Relaxed structures from a DFT study of these cases:
- bis(ethylcyclopentadienyl)ruthenium adsorbed on a full inhibitor layer of 2,2,6,6-tetramethyl-3,5-heptanedione (enol) (bound by Hthd + OH* → C11H19O2* + H2O; 1.4 per nm²) on amorphous SiO2 with 4.1 OH per nm²
- the reaction O-H* + Ru(EtCp)2 → O-Ru(EtCp)* + EtCpH (Ru(EtCp)2 = bis(ethylcyclopentadienyl)ruthenium) at a full inhibitor layer of 2,2,6,6-tetramethyl-3,5-heptanedione (enol) (bound by Hthd + OH* → C11H19O2* + H2O; 1.4 per nm²) on amorphous SiO2 with 4.1 OH per nm²
- the reaction [C11H19O2]* + Ru(EtCp)2 → EtCp* + [C11H19O2]Ru(EtCp) (Ru(EtCp)2 = bis(ethylcyclopentadienyl)ruthenium) at a full inhibitor layer of 2,2,6,6-tetramethyl-3,5-heptanedione (enol) (bound by Hthd + OH* → C11H19O2* + H2O; 1.4 per nm²) on amorphous SiO2 with 4.1 OH per nm²
- bis(ethylcyclopentadienyl)ruthenium adsorbed on a full inhibitor layer of 2,2,6,6-tetramethyl-3,5-heptanedione (enol) (bound by Hthd + OH* → C11H19O2* + H2O; 1.4 per nm²), less one molecule per cell, on amorphous SiO2 with 4.1 OH per nm²
- the reaction O-H* + Ru(EtCp)2 → O-Ru(EtCp)* + EtCpH (Ru(EtCp)2 = bis(ethylcyclopentadienyl)ruthenium) at a full inhibitor layer of 2,2,6,6-tetramethyl-3,5-heptanedione (enol) (bound by Hthd + OH* → C11H19O2* + H2O; 1.4 per nm²), less one molecule per cell, on amorphous SiO2 with 4.1 OH per nm²
- the reaction [C11H19O2]* + Ru(EtCp)2 → EtCp* + [C11H19O2]Ru(EtCp)* (Ru(EtCp)2 = bis(ethylcyclopentadienyl)ruthenium) at a full inhibitor layer of 2,2,6,6-tetramethyl-3,5-heptanedione (enol) (bound by Hthd + OH* → C11H19O2* + H2O; 1.4 per nm²), less one molecule per cell, on amorphous SiO2 with 4.1 OH per nm²

They can include metastable forms and reference structures, such as a clean host or a free molecule. Learned potentials proposed many of the starting structures, and made any amorphous part.

A slab (C36H66O62RuSi29), relaxed in r2SCAN+rVV10 with the first 34 atoms held:
194
Lattice="12.0481 0 0 -0.1842 12.0409 0 0 0 30" pbc="T T F"
H 6.495 8.504 6
H 1.397 2.37 6.221
H 5.891 4.253 6.189
H 11.44 11.547 6.236
O 0.269 11.591 6.618
O 0.771 2.226 6.933
O 8.161 3.645 7.092
H 10.633 4.226 7.212
Si 6.606 3.958 7.436
Si 6.571 8.685 7.449
Si 0.771 0.764 7.654
O 7.192 10.182 7.744
H 2.94 4.14 7.884
Si 9.444 3.98 8.027
O 5.941 2.668 8.148
O 7.549 7.546 8.092
O 5.076 8.57 8.086
O 2.237 0.405 8.21
O 6.488 5.182 8.481
O 9.145 0.083 8.704
O 11.695 0.874 8.784
O 9.067 5.368 8.81
O 3.884 10.753 8.875
O 9.703 2.679 8.951
Si 7.654 6.183 8.968
Si 7.948 10.878 9.001
Si 3.326 0.06 9.346
Si 10.2 1.178 9.301
Si 4.285 9.267 9.312
O 8.806 9.659 9.647
O 2.968 8.441 9.835
O 6.863 11.426 10.101
O 5.329 9.28 10.562
O 2.308 11.819 10.685
Si 2.987 4.297 9.338
O 2.992 5.892 9.488
O 4.476 1.16 9.664
Si 5.356 2.52 9.662
O 4.354 3.734 9.991
O 1.762 3.616 10.162
O 7.32 6.471 10.52
Si 2.844 7.03 10.594
O 6.545 2.658 10.773
O 10.318 1.06 10.893
Si 9.206 9.503 11.218
O 1.412 6.806 11.33
O 10.687 10.051 11.471
O 11.738 3.186 11.65
O 4.132 7.042 11.596
Si 1.302 3.31 11.692
O 9.027 7.988 11.73
Si 7.097 11.489 11.716
O 9.064 3.157 11.85
Si 4.98 8.405 11.922
O 7.921 0.876 12.043
Si 10.453 2.255 11.977
Si 7.59 2.444 11.992
Si 7.687 7.105 11.956
Si 2.03 0.313 12.128
O 8.18 10.375 12.102
O 2.039 1.944 12.206
O 0.335 11.876 12.322
O 6.416 7.967 12.521
O 1.707 4.578 12.658
Si 1.185 6.122 12.792
Si 11.469 10.631 12.759
O 5.87 11.329 12.766
O 3.998 9.265 12.877
O 8.017 5.966 13.033
O 0.36 9.382 13.201
O 2.761 11.642 13.266
O 10.612 1.656 13.424
O 11.739 6.113 13.432
O 7.047 2.822 13.472
H 9.242 3.886 13.674
O 1.954 7.188 13.775
O 10.488 11.202 13.911
Si 3.381 10.303 13.953
H 5.229 5.589 14.094
Si 1.157 8.524 14.315
Si 5.941 11.383 14.421
Si 8.561 5.747 14.543
O 9.211 4.26 14.568
Si 10.26 0.59 14.659
H 1.972 2.158 14.663
O 8.706 1.09 14.831
Si 7.344 1.956 14.846
H 3.62 5.284 14.75
O 6.145 0.87 14.938
C 4.687 5.181 14.947
O 9.693 6.851 14.9
O 2.28 9.539 14.887
H 4.926 4.118 15.031
Si 11.289 6.564 14.957
O 7.12 10.465 15.019
O 4.554 10.749 14.954
O 0.042 7.948 15.342
H 5.407 7.858 15.29
H 7.968 10.844 15.281
H 0.848 3.333 15.371
O 7.236 5.979 15.457
O 11.487 1.351 15.576
C 1.712 2.702 15.572
H 3.717 7.563 15.722
H 2.556 3.344 15.825
H 2.948 0.263 16.116
O 11.678 5.459 16.063
C 4.748 7.434 16.051
O 7.237 2.877 16.168
C 5.024 5.932 16.246
O 9.722 11.548 16.16
H 7.99 3.473 16.286
C 0.268 0.852 16.447
H 9.626 8.665 16.433
C 6.499 5.773 16.537
H 10.916 5.108 16.559
C 1.466 1.737 16.733
C 2.732 0.914 16.964
H 4.882 7.99 16.981
H 8.226 9.59 16.976
C 10.583 11.132 17.011
H 3.575 1.6 17.069
O 9.208 5.049 17.117
H 3.101 5.495 17.1
C 11.861 11.71 17.106
C 9.147 9.116 17.3
C 4.153 5.382 17.375
H 5.943 10.133 17.371
H 4.352 4.319 17.537
H 2.394 10.022 17.603
H 0.252 3.178 17.821
C 7.015 5.513 17.771
H 0.52 11.323 17.819
H 2.691 0.305 17.865
H 5.423 0.583 17.85
H 11.828 8.778 17.908
C 1.125 2.548 17.998
C 8.397 5.238 18.04
H 8.879 8.318 17.996
C 10.093 10.094 18.001
H 1.967 3.201 18.241
H 4.31 5.915 18.315
C 6.011 10.103 18.449
H 2.814 7.544 18.507
H 6.315 5.436 18.587
C 2.46 9.741 18.644
H 8.541 11.487 18.643
H 6.881 1.033 18.687
C 11.229 9.308 18.651
C 5.883 0.601 18.841
H 0.929 1.897 18.853
H 6.449 7.953 18.871
H 10.809 4.274 18.997
C 2.691 8.419 19.124
C 9.339 10.891 19.084
H 10.772 6.027 19.172
C 6.274 8.95 19.245
H 11.889 9.935 19.248
H 8.732 2.891 19.296
H 10.793 8.567 19.325
C 5.859 11.232 19.313
H 4.994 2.507 19.352
C 8.846 5.061 19.492
C 10.371 5.091 19.568
H 10.021 11.552 19.625
C 5.092 1.505 19.776
Ru 4.313 9.739 19.758
H 8.886 10.197 19.794
C 2.326 10.595 19.786
H 2.114 11.655 19.783
H 4.092 1.103 19.947
H 7.245 3.623 19.911
C 8.334 3.679 19.94
H 8.581 7.145 20.078
H 7.175 6.135 20.426
C 8.266 6.15 20.399
C 2.719 8.46 20.55
H 10.689 4.99 20.607
C 6.28 9.354 20.616
H 5.582 1.603 20.748
C 6.023 10.761 20.658
H 8.661 3.484 20.964
C 2.493 9.809 20.971
H 2.88 7.612 21.198
H 8.623 5.997 21.42
H 6.458 8.714 21.467
H 5.976 11.367 21.55
C 2.363 10.311 22.374
H 2.564 11.386 22.377
H 1.32 10.194 22.696
H 4.322 9.73 23.069
H 3.068 8.543 23.422
C 3.28 9.612 23.37
H 3.155 10.024 24.372

A slab (C36H66O62RuSi29), relaxed in r2SCAN+rVV10 with the first 34 atoms held:
194
Lattice="12.0481 0 0 -0.1842 12.0409 0 0 0 30" pbc="T T F"
H 6.495 8.504 6
H 1.397 2.37 6.221
H 5.891 4.253 6.189
H 11.44 11.547 6.236
O 0.269 11.591 6.618
O 0.771 2.226 6.933
O 8.161 3.645 7.092
H 10.633 4.226 7.212
Si 6.606 3.958 7.436
Si 6.571 8.685 7.449
Si 0.771 0.764 7.654
O 7.192 10.182 7.744
H 2.94 4.14 7.884
Si 9.444 3.98 8.027
O 5.941 2.668 8.148
O 7.549 7.546 8.092
O 5.076 8.57 8.086
O 2.237 0.405 8.21
O 6.488 5.182 8.481
O 9.145 0.083 8.704
O 11.695 0.874 8.784
O 9.067 5.368 8.81
O 3.884 10.753 8.875
O 9.703 2.679 8.951
Si 7.654 6.183 8.968
Si 7.948 10.878 9.001
Si 3.326 0.06 9.346
Si 10.2 1.178 9.301
Si 4.285 9.267 9.312
O 8.806 9.659 9.647
O 2.968 8.441 9.835
O 6.863 11.426 10.101
O 5.329 9.28 10.562
O 2.308 11.819 10.685
Si 2.999 4.295 9.343
O 2.999 5.89 9.493
O 4.478 1.161 9.666
Si 5.367 2.516 9.666
O 4.37 3.735 9.994
O 1.783 3.614 10.183
O 7.31 6.474 10.515
Si 2.844 7.03 10.597
O 6.566 2.652 10.772
O 10.315 1.045 10.895
Si 9.204 9.493 11.213
O 1.409 6.804 11.328
O 10.695 10.026 11.438
O 11.741 3.167 11.634
O 4.129 7.045 11.602
Si 1.302 3.307 11.705
O 9.025 7.98 11.727
Si 7.096 11.481 11.714
O 9.092 3.12 11.903
Si 4.98 8.406 11.924
Si 10.484 2.216 12.001
Si 7.6 2.432 12.004
Si 7.682 7.101 11.95
Si 2.023 0.315 12.126
O 7.927 0.863 12.052
O 8.181 10.369 12.099
O 2.036 1.945 12.238
O 0.324 11.875 12.286
O 6.417 7.967 12.519
O 1.659 4.582 12.681
Si 11.485 10.611 12.714
Si 1.144 6.13 12.787
O 5.858 11.335 12.754
O 4.003 9.265 12.885
O 8.013 5.946 13.008
O 0.416 9.387 13.135
O 2.745 11.629 13.256
O 10.735 1.613 13.444
O 11.681 6.173 13.391
O 7.042 2.817 13.476
H 9.284 3.895 13.611
O 1.92 7.173 13.787
O 10.485 11.138 13.873
Si 3.373 10.305 13.953
H 5.189 4.959 14.202
Si 1.149 8.535 14.293
Si 5.944 11.376 14.409
O 9.271 4.26 14.512
Si 8.554 5.714 14.517
Si 10.28 0.52 14.625
O 8.766 1.13 14.773
Si 7.383 1.956 14.844
H 3.578 4.822 14.919
Si 11.236 6.627 14.921
O 9.628 6.867 14.908
H 5.32 7.438 14.87
O 2.278 9.529 14.888
O 4.541 10.779 14.946
O 6.203 0.851 14.954
O 7.11 10.42 14.96
C 4.648 4.753 15.125
H 2.06 1.163 15.271
O -0.02 8.018 15.291
H 7.958 10.774 15.274
H 4.877 3.734 15.441
O 7.184 5.832 15.39
H 3.645 7.21 15.379
O 11.535 1.064 15.64
C 4.68 7.183 15.716
H 0.716 3.198 15.994
O 11.674 5.541 16.026
O 9.492 11.401 16.053
O 7.311 2.859 16.177
C 4.998 5.769 16.23
C 2.292 0.955 16.315
H 8.06 3.461 16.301
H 2.263 11.921 16.438
H 10.925 5.108 16.473
C 6.483 5.701 16.502
H 4.81 7.936 16.492
H 3.228 1.462 16.562
H 8.178 9.187 16.614
C 11.945 0.76 16.846
C 0.974 2.97 17.025
O 9.198 5.005 17.061
C 1.173 1.466 17.242
H 3.108 5.449 17.182
H 4.758 10.113 17.196
C 9.918 11.273 17.242
H 1.898 3.494 17.275
H 9.662 8.544 17.327
H 1.922 7.382 17.382
C 4.162 5.45 17.467
C 8.742 9.094 17.539
H 7.223 11.414 17.472
H 0.978 9.875 17.637
H 0.18 3.359 17.669
C 7.04 5.575 17.743
C 11.087 11.929 17.667
H 4.406 4.459 17.86
C 8.429 5.324 17.988
H 8.142 8.506 18.236
C 9.061 10.452 18.182
H 4.281 6.194 18.258
C 1.717 7.882 18.315
C 4.789 9.965 18.265
C 7.786 11.291 18.397
H 5.695 7.93 18.489
C 1.211 9.206 18.451
H 6.365 5.588 18.582
C 1.56 1.199 18.695
H 11.039 5.539 18.728
H 11.461 11.75 18.658
H 8.223 0.242 18.784
H 1.779 0.144 18.875
H 2.466 1.766 18.922
C 5.275 8.811 18.949
H 3.959 11.885 19.042
H 9.816 3.332 19.097
H 7.148 10.789 19.123
H 10.269 7.058 19.184
C 4.364 10.907 19.25
H 0.783 1.527 19.39
C 8.976 5.314 19.419
C 10.349 5.998 19.435
Ru 3.157 9.107 19.425
H 10.635 9.63 19.444
C 9.716 10.209 19.539
C 1.886 7.334 19.623
H 8.177 3.309 19.765
C 9.137 3.83 19.792
H 2.249 6.342 19.844
C 1.069 9.474 19.85
H 7.826 7.03 20.122
H 9.936 11.14 20.066
H 9.021 9.64 20.16
H 0.702 10.389 20.293
H 10.783 5.921 20.436
C 8.053 6.004 20.424
C 5.138 9.039 20.352
H 7.11 5.469 20.557
C 1.478 8.316 20.585
C 4.572 10.339 20.551
H 9.546 3.746 20.802
H 5.426 8.354 21.137
H 3.706 0.847 21.194
H 8.545 6.043 21.398
H 2.311 11.648 21.513
C 3.442 0.025 21.861
C 4.341 10.995 21.876
C 1.4 8.158 22.07
H 5.284 11.442 22.216
H 2.272 6.178 22.263
H 0.389 7.82 22.335
H 3.434 7.497 22.387
H 1.518 9.143 22.532
C 2.421 7.187 22.65
H 4.092 10.221 22.609
H 3.291 0.443 22.858
H 2.341 7.14 23.737

A slab (C36H66O62RuSi29), relaxed in r2SCAN+rVV10 with the first 34 atoms held:
194
Lattice="12.0481 0 0 -0.1842 12.0409 0 0 0 30" pbc="T T F"
H 6.495 8.504 6
H 1.397 2.37 6.221
H 5.891 4.253 6.189
H 11.44 11.547 6.236
O 0.269 11.591 6.618
O 0.771 2.226 6.933
O 8.161 3.645 7.092
H 10.633 4.226 7.212
Si 6.606 3.958 7.436
Si 6.571 8.685 7.449
Si 0.771 0.764 7.654
O 7.192 10.182 7.744
H 2.94 4.14 7.884
Si 9.444 3.98 8.027
O 5.941 2.668 8.148
O 7.549 7.546 8.092
O 5.076 8.57 8.086
O 2.237 0.405 8.21
O 6.488 5.182 8.481
O 9.145 0.083 8.704
O 11.695 0.874 8.784
O 9.067 5.368 8.81
O 3.884 10.753 8.875
O 9.703 2.679 8.951
Si 7.654 6.183 8.968
Si 7.948 10.878 9.001
Si 3.326 0.06 9.346
Si 10.2 1.178 9.301
Si 4.285 9.267 9.312
O 8.806 9.659 9.647
O 2.968 8.441 9.835
O 6.863 11.426 10.101
O 5.329 9.28 10.562
O 2.308 11.819 10.685
Si 2.988 4.297 9.337
O 2.999 5.892 9.486
O 4.476 1.159 9.663
Si 5.356 2.519 9.661
O 4.354 3.732 9.992
O 1.761 3.618 10.161
O 7.318 6.471 10.52
Si 2.846 7.029 10.592
O 6.546 2.656 10.771
O 10.318 1.06 10.893
Si 9.205 9.502 11.218
O 1.411 6.804 11.321
O 10.684 10.054 11.474
O 11.738 3.185 11.649
O 4.131 7.044 11.597
Si 1.302 3.311 11.69
O 9.026 7.986 11.729
Si 7.096 11.485 11.717
O 9.063 3.156 11.848
Si 4.978 8.407 11.923
O 7.92 0.873 12.043
Si 10.453 2.254 11.978
Si 7.591 2.441 11.991
Si 7.685 7.104 11.956
Si 2.029 0.315 12.127
O 8.179 10.373 12.104
O 2.041 1.946 12.204
O 0.334 11.879 12.319
O 6.415 7.969 12.521
O 1.706 4.58 12.655
Si 1.181 6.123 12.783
Si 11.469 10.636 12.76
O 5.871 11.32 12.77
O 3.995 9.268 12.876
O 8.012 5.965 13.032
O 0.36 9.384 13.198
O 2.758 11.644 13.267
O 10.609 1.659 13.426
O 11.732 6.119 13.416
O 7.048 2.816 13.471
H 9.23 3.892 13.664
O 1.951 7.188 13.766
O 10.495 11.208 13.918
Si 3.376 10.305 13.956
H 5.221 5.602 14.069
Si 1.155 8.523 14.31
Si 5.939 11.374 14.425
Si 8.556 5.749 14.545
O 9.203 4.26 14.562
Si 10.266 0.596 14.667
H 2.105 2.09 14.691
H 3.611 5.295 14.723
O 8.706 1.076 14.838
Si 7.344 1.945 14.841
O 6.144 0.863 14.932
C 4.678 5.196 14.922
Si 11.283 6.562 14.942
O 9.688 6.856 14.886
O 2.276 9.537 14.886
H 4.92 4.134 15.01
O 7.114 10.453 15.03
O 4.548 10.75 14.958
H 0.903 3.277 15.234
O 0.041 7.941 15.335
H 5.44 7.884 15.293
H 7.967 10.829 15.281
O 7.224 5.995 15.45
C 1.765 2.687 15.538
O 11.477 1.384 15.588
H 3.733 7.588 15.653
H 2.573 3.369 15.807
O 11.665 5.447 16.041
C 4.75 7.455 16.021
O 7.24 2.87 16.16
C 5.01 5.951 16.22
O 9.751 11.552 16.174
H 2.993 0.309 16.321
H 7.999 3.459 16.268
C 0.282 0.885 16.438
H 9.661 8.668 16.419
H 10.893 5.075 16.505
C 6.48 5.776 16.519
C 1.453 1.796 16.742
H 4.846 7.999 16.963
H 8.292 9.599 17.029
C 10.637 11.132 16.996
C 2.706 1.005 17.112
O 9.181 5.054 17.075
H 3.075 5.565 17.069
C -0.136 11.722 17.069
H 3.533 1.705 17.247
C 4.124 5.427 17.347
C 9.22 9.11 17.311
H 6.01 9.856 17.382
H 4.294 4.362 17.523
H 5.422 0.361 17.7
H 0.152 3.286 17.66
C 6.984 5.466 17.75
H -0.093 8.803 17.776
H 2.433 10.044 17.83
H 0.59 11.333 17.761
C 1.018 2.68 17.929
H 2.596 0.447 18.04
C 8.352 5.128 18.002
H 8.971 8.305 18.006
C 10.196 10.074 17.985
H 7.037 0.775 18.193
H 1.836 3.358 18.185
H 4.296 5.968 18.279
C 6.116 9.927 18.454
C 6.061 0.454 18.582
H 9.881 3.008 18.59
H 6.275 5.363 18.554
C 11.371 9.286 18.561
H 8.669 11.441 18.737
H 0.775 2.076 18.806
H 2.834 7.582 18.784
H 10.845 5.371 18.947
C 2.553 9.792 18.874
H 5.44 2.482 18.986
H 8.214 2.652 19.067
H 6.529 7.821 19.073
C 9.495 10.844 19.122
H 10.979 8.504 19.214
H -0.014 9.904 19.164
C 6.034 11.143 19.201
C 9.111 3.216 19.335
C 8.812 4.724 19.406
C 2.777 8.477 19.382
C 6.391 8.855 19.353
C 5.52 1.528 19.513
H 10.199 11.501 19.639
C 10.097 5.496 19.73
H 9.888 6.563 19.838
H 9.086 10.131 19.841
H 4.532 1.256 19.891
Ru 4.474 9.756 19.871
C 2.511 10.688 19.987
H 2.335 11.752 19.956
H 9.462 2.864 20.308
H 6.176 1.679 20.374
H 6.874 4.386 20.361
H 3.308 5.768 20.363
C 7.774 4.99 20.494
H 7.485 6.044 20.526
C 6.25 10.808 20.578
H 10.515 5.136 20.673
C 6.473 9.397 20.671
H 4.821 6.567 20.803
C 2.898 8.551 20.808
C 3.853 6.235 21.186
C 2.728 9.924 21.173
H 6.263 11.501 21.405
H 8.198 4.734 21.468
H 6.683 8.847 21.576
C 3.08 7.414 21.763
H 4.023 5.468 21.944
H 2.092 7.069 22.094
H 2.747 10.31 22.181
H 3.586 7.79 22.656

A slab (C22H48O62Si29), relaxed in r2SCAN+rVV10 with the first 34 atoms held:
161
Lattice="12.0481 0 0 -0.1842 12.0409 0 0 0 30" pbc="T T F"
H 6.495 8.504 6
H 1.397 2.37 6.221
H 5.891 4.253 6.189
H 11.44 11.547 6.235
O 0.269 11.591 6.618
O 0.771 2.226 6.933
O 8.161 3.645 7.092
H 10.633 4.226 7.212
Si 6.606 3.958 7.436
Si 6.571 8.685 7.449
Si 0.771 0.764 7.654
O 7.192 10.182 7.744
H 2.94 4.14 7.884
Si 9.444 3.98 8.027
O 5.941 2.668 8.148
O 7.549 7.546 8.092
O 5.076 8.57 8.086
O 2.237 0.405 8.21
O 6.488 5.182 8.481
O 9.145 0.083 8.704
O 11.695 0.874 8.784
O 9.067 5.368 8.81
O 3.884 10.753 8.875
O 9.703 2.679 8.951
Si 7.654 6.183 8.968
Si 7.948 10.878 9.001
Si 3.326 0.06 9.346
Si 10.2 1.178 9.301
Si 4.285 9.267 9.312
O 8.806 9.659 9.647
O 2.968 8.441 9.835
O 6.863 11.426 10.101
O 5.329 9.28 10.562
O 2.308 11.819 10.685
Si 2.992 4.294 9.338
O 3.004 5.89 9.482
O 4.477 1.159 9.663
Si 5.359 2.517 9.661
O 4.359 3.731 9.993
O 1.769 3.615 10.168
O 7.323 6.465 10.523
Si 2.851 7.027 10.588
O 6.558 2.652 10.76
O 10.32 1.056 10.895
Si 9.202 9.499 11.218
O 1.418 6.799 11.317
O 10.684 10.044 11.475
O 11.741 3.181 11.649
O 4.137 7.041 11.593
Si 1.306 3.307 11.696
O 9.027 7.984 11.729
Si 7.092 11.485 11.716
O 9.074 3.143 11.866
Si 4.98 8.405 11.922
O 7.924 0.87 12.046
Si 10.465 2.242 11.987
Si 7.592 2.437 11.988
Si 7.685 7.103 11.959
Si 2.023 0.309 12.127
O 8.174 10.37 12.101
O 2.033 1.939 12.216
O 0.33 11.863 12.32
O 6.417 7.97 12.519
O 1.702 4.576 12.663
Si 1.186 6.122 12.78
Si 11.466 10.62 12.763
O 5.858 11.333 12.759
O 4 9.262 12.879
O 8.01 5.977 13.05
O 0.353 9.371 13.213
O 2.752 11.63 13.259
O 10.655 1.645 13.436
O 11.729 6.139 13.395
O 7.03 2.827 13.455
H 9.233 3.905 13.6
O 1.958 7.181 13.766
O 10.482 11.188 13.917
Si 3.379 10.301 13.953
Si 1.162 8.511 14.317
H 5.055 5.566 14.353
Si 5.934 11.389 14.416
O 9.234 4.249 14.509
Si 8.577 5.731 14.549
Si 10.241 0.577 14.648
O 8.705 1.114 14.81
Si 7.333 1.969 14.831
O 6.144 0.876 14.93
Si 11.301 6.548 14.936
O 9.703 6.838 14.919
O 2.284 9.527 14.885
H 2.408 1.44 14.957
O 7.122 10.469 14.983
O 4.543 10.767 14.951
H 1.248 2.776 15.121
H 5.641 7.902 15.116
H 3.508 5.532 15.208
C 4.579 5.347 15.309
O 0.055 7.923 15.349
H 7.945 10.847 15.319
H 4.736 4.29 15.534
O 7.247 5.937 15.473
C 1.993 2.178 15.645
O 11.44 1.264 15.653
H 4.014 7.969 15.816
H 2.806 2.837 15.956
O 11.713 5.409 16
C 5.055 7.714 16.016
O 7.239 2.9 16.143
O 9.597 11.478 16.145
H 8.011 3.472 16.254
H 10.947 4.982 16.427
C 5.137 6.237 16.435
C 0.194 0.672 16.498
H 9.211 8.583 16.503
C 6.596 5.893 16.62
H 5.423 8.375 16.804
C 1.397 1.502 16.886
O 9.251 4.926 17.015
C 10.432 11.002 16.98
H 2.613 11.872 16.964
H 7.946 9.659 17.101
C 11.746 11.498 17.066
H 0.121 3.207 17.343
C 8.837 9.103 17.386
H 3.267 6.255 17.483
C 2.471 0.669 17.584
C 4.311 6.018 17.7
H 0.398 11.041 17.742
H 3.342 1.3 17.768
C 0.87 2.592 17.841
C 7.159 5.571 17.824
H 11.556 8.594 17.825
H 4.359 4.978 18.033
C 8.486 5.069 17.989
C 9.905 10.009 18.002
H 1.699 3.24 18.132
H 8.542 8.351 18.121
H 9.767 2.761 18.418
H 2.131 0.284 18.548
H 4.634 6.665 18.518
C 11.023 9.15 18.598
H 0.436 2.153 18.743
H 6.51 5.6 18.681
H 8.472 11.498 18.706
H 11.049 4.939 18.797
H 8.099 2.593 18.979
C 9.265 10.868 19.112
C 9.071 3.031 19.214
H 11.741 9.738 19.172
H 10.576 8.43 19.286
C 8.973 4.563 19.351
C 10.365 5.145 19.62
H 10.007 11.508 19.597
H 10.315 6.227 19.759
H 8.832 10.208 19.867
H 9.43 2.603 20.154
H 7.068 4.433 20.413
H 10.776 4.705 20.531
C 8.042 4.917 20.508
H 7.888 5.996 20.585
H 8.486 4.577 21.446

A slab (C22H48O62Si29), relaxed in r2SCAN+rVV10 with the first 34 atoms held:
161
Lattice="12.0481 0 0 -0.1842 12.0409 0 0 0 30" pbc="T T F"
H 6.495 8.504 6
H 1.397 2.37 6.221
H 5.891 4.253 6.189
H 11.44 11.547 6.235
O 0.269 11.591 6.618
O 0.771 2.226 6.933
O 8.161 3.645 7.092
H 10.633 4.226 7.212
Si 6.606 3.958 7.436
Si 6.571 8.685 7.449
Si 0.771 0.764 7.654
O 7.192 10.182 7.744
H 2.94 4.14 7.884
Si 9.444 3.98 8.027
O 5.941 2.668 8.148
O 7.549 7.546 8.092
O 5.076 8.57 8.086
O 2.237 0.405 8.21
O 6.488 5.182 8.481
O 9.145 0.083 8.704
O 11.695 0.874 8.784
O 9.067 5.368 8.81
O 3.884 10.753 8.875
O 9.703 2.679 8.951
Si 7.654 6.183 8.968
Si 7.948 10.878 9.001
Si 3.326 0.06 9.346
Si 10.2 1.178 9.301
Si 4.285 9.267 9.312
O 8.806 9.659 9.647
O 2.968 8.441 9.835
O 6.863 11.426 10.101
O 5.329 9.28 10.562
O 2.308 11.819 10.685
Si 2.993 4.295 9.339
O 3 5.891 9.486
O 4.477 1.16 9.664
Si 5.362 2.517 9.663
O 4.362 3.733 9.992
O 1.77 3.616 10.169
O 7.319 6.469 10.52
Si 2.849 7.028 10.592
O 6.556 2.65 10.77
O 10.32 1.057 10.895
Si 9.204 9.499 11.216
O 1.417 6.8 11.326
O 10.688 10.043 11.461
O 11.742 3.18 11.649
O 4.136 7.041 11.594
Si 1.306 3.307 11.697
O 9.029 7.983 11.727
Si 7.094 11.484 11.717
O 9.075 3.142 11.872
Si 4.982 8.404 11.922
Si 10.467 2.241 11.99
Si 7.595 2.436 11.997
Si 7.687 7.102 11.955
Si 2.024 0.311 12.126
O 7.927 0.868 12.051
O 8.176 10.369 12.099
O 2.037 1.941 12.215
O 0.33 11.869 12.315
O 6.419 7.967 12.519
O 1.702 4.575 12.666
Si 11.469 10.621 12.749
Si 1.183 6.12 12.788
O 5.86 11.333 12.76
O 4.002 9.261 12.88
O 8.017 5.963 13.031
O 0.363 9.374 13.191
O 2.756 11.629 13.252
O 10.66 1.645 13.441
O 11.728 6.126 13.411
O 7.042 2.822 13.47
H 9.245 3.89 13.64
O 1.952 7.182 13.775
O 10.477 11.182 13.898
Si 3.38 10.302 13.952
H 5.091 5.528 14.224
Si 1.156 8.52 14.309
Si 5.939 11.384 14.418
O 9.229 4.255 14.54
Si 8.563 5.734 14.539
Si 10.256 0.565 14.648
O 8.726 1.115 14.829
Si 7.35 1.965 14.848
O 6.164 0.867 14.941
H 2.539 1.327 14.949
Si 11.285 6.559 14.942
O 9.687 6.844 14.909
O 2.277 9.536 14.882
H 3.52 5.393 15.023
O 7.125 10.453 14.975
O 4.543 10.769 14.95
H 1.352 2.645 15.058
H 5.562 7.865 15.078
C 4.594 5.26 15.157
O 0.035 7.944 15.332
H 7.948 10.825 15.318
H 4.795 4.206 15.361
O 7.226 5.941 15.444
O 11.486 1.22 15.638
C 2.09 2.067 15.612
H 3.899 7.841 15.689
H 2.882 2.743 15.939
C 4.938 7.628 15.939
O 11.691 5.447 16.036
O 9.617 11.459 16.139
O 7.246 2.892 16.163
H 8 3.487 16.279
C 5.066 6.146 16.325
C 0.249 0.594 16.451
H 10.932 5.056 16.505
H 9.154 8.576 16.455
C 6.53 5.868 16.566
C 1.467 1.4 16.845
H 5.234 8.282 16.763
C 10.466 10.946 16.938
H 2.651 11.744 16.943
C 11.794 11.409 16.994
O 9.212 4.997 17.085
H 7.946 9.676 17.124
H 0.25 3.155 17.269
H 3.154 6.032 17.292
C 8.83 9.087 17.362
C 2.518 0.549 17.556
C 4.2 5.857 17.55
H 0.455 10.921 17.638
H 3.399 1.165 17.746
H 11.562 8.502 17.701
C 0.949 2.502 17.791
C 7.068 5.604 17.789
H 4.3 4.817 17.871
C 8.426 5.214 18.023
C 9.946 9.947 17.959
H 1.793 3.109 18.126
H 8.536 8.328 18.091
H 4.447 6.511 18.39
H 2.162 0.174 18.518
C 11.058 9.045 18.502
H 6.393 5.622 18.629
H 0.46 2.073 18.669
H 8.573 11.452 18.742
H 10.702 3.92 18.906
H 10.906 5.656 19.128
H 11.802 9.602 19.074
C 9.369 10.8 19.108
H 8.447 2.822 19.222
H 10.615 8.315 19.182
C 10.389 4.772 19.508
C 8.873 4.948 19.463
H 10.143 11.415 19.573
C 8.191 3.639 19.9
H 7.104 3.735 19.915
H 8.95 10.137 19.869
H 8.912 7.033 20.097
C 8.455 6.088 20.398
H 7.375 6.229 20.427
H 10.707 4.601 20.539
H 8.526 3.373 20.905
H 8.789 5.863 21.414
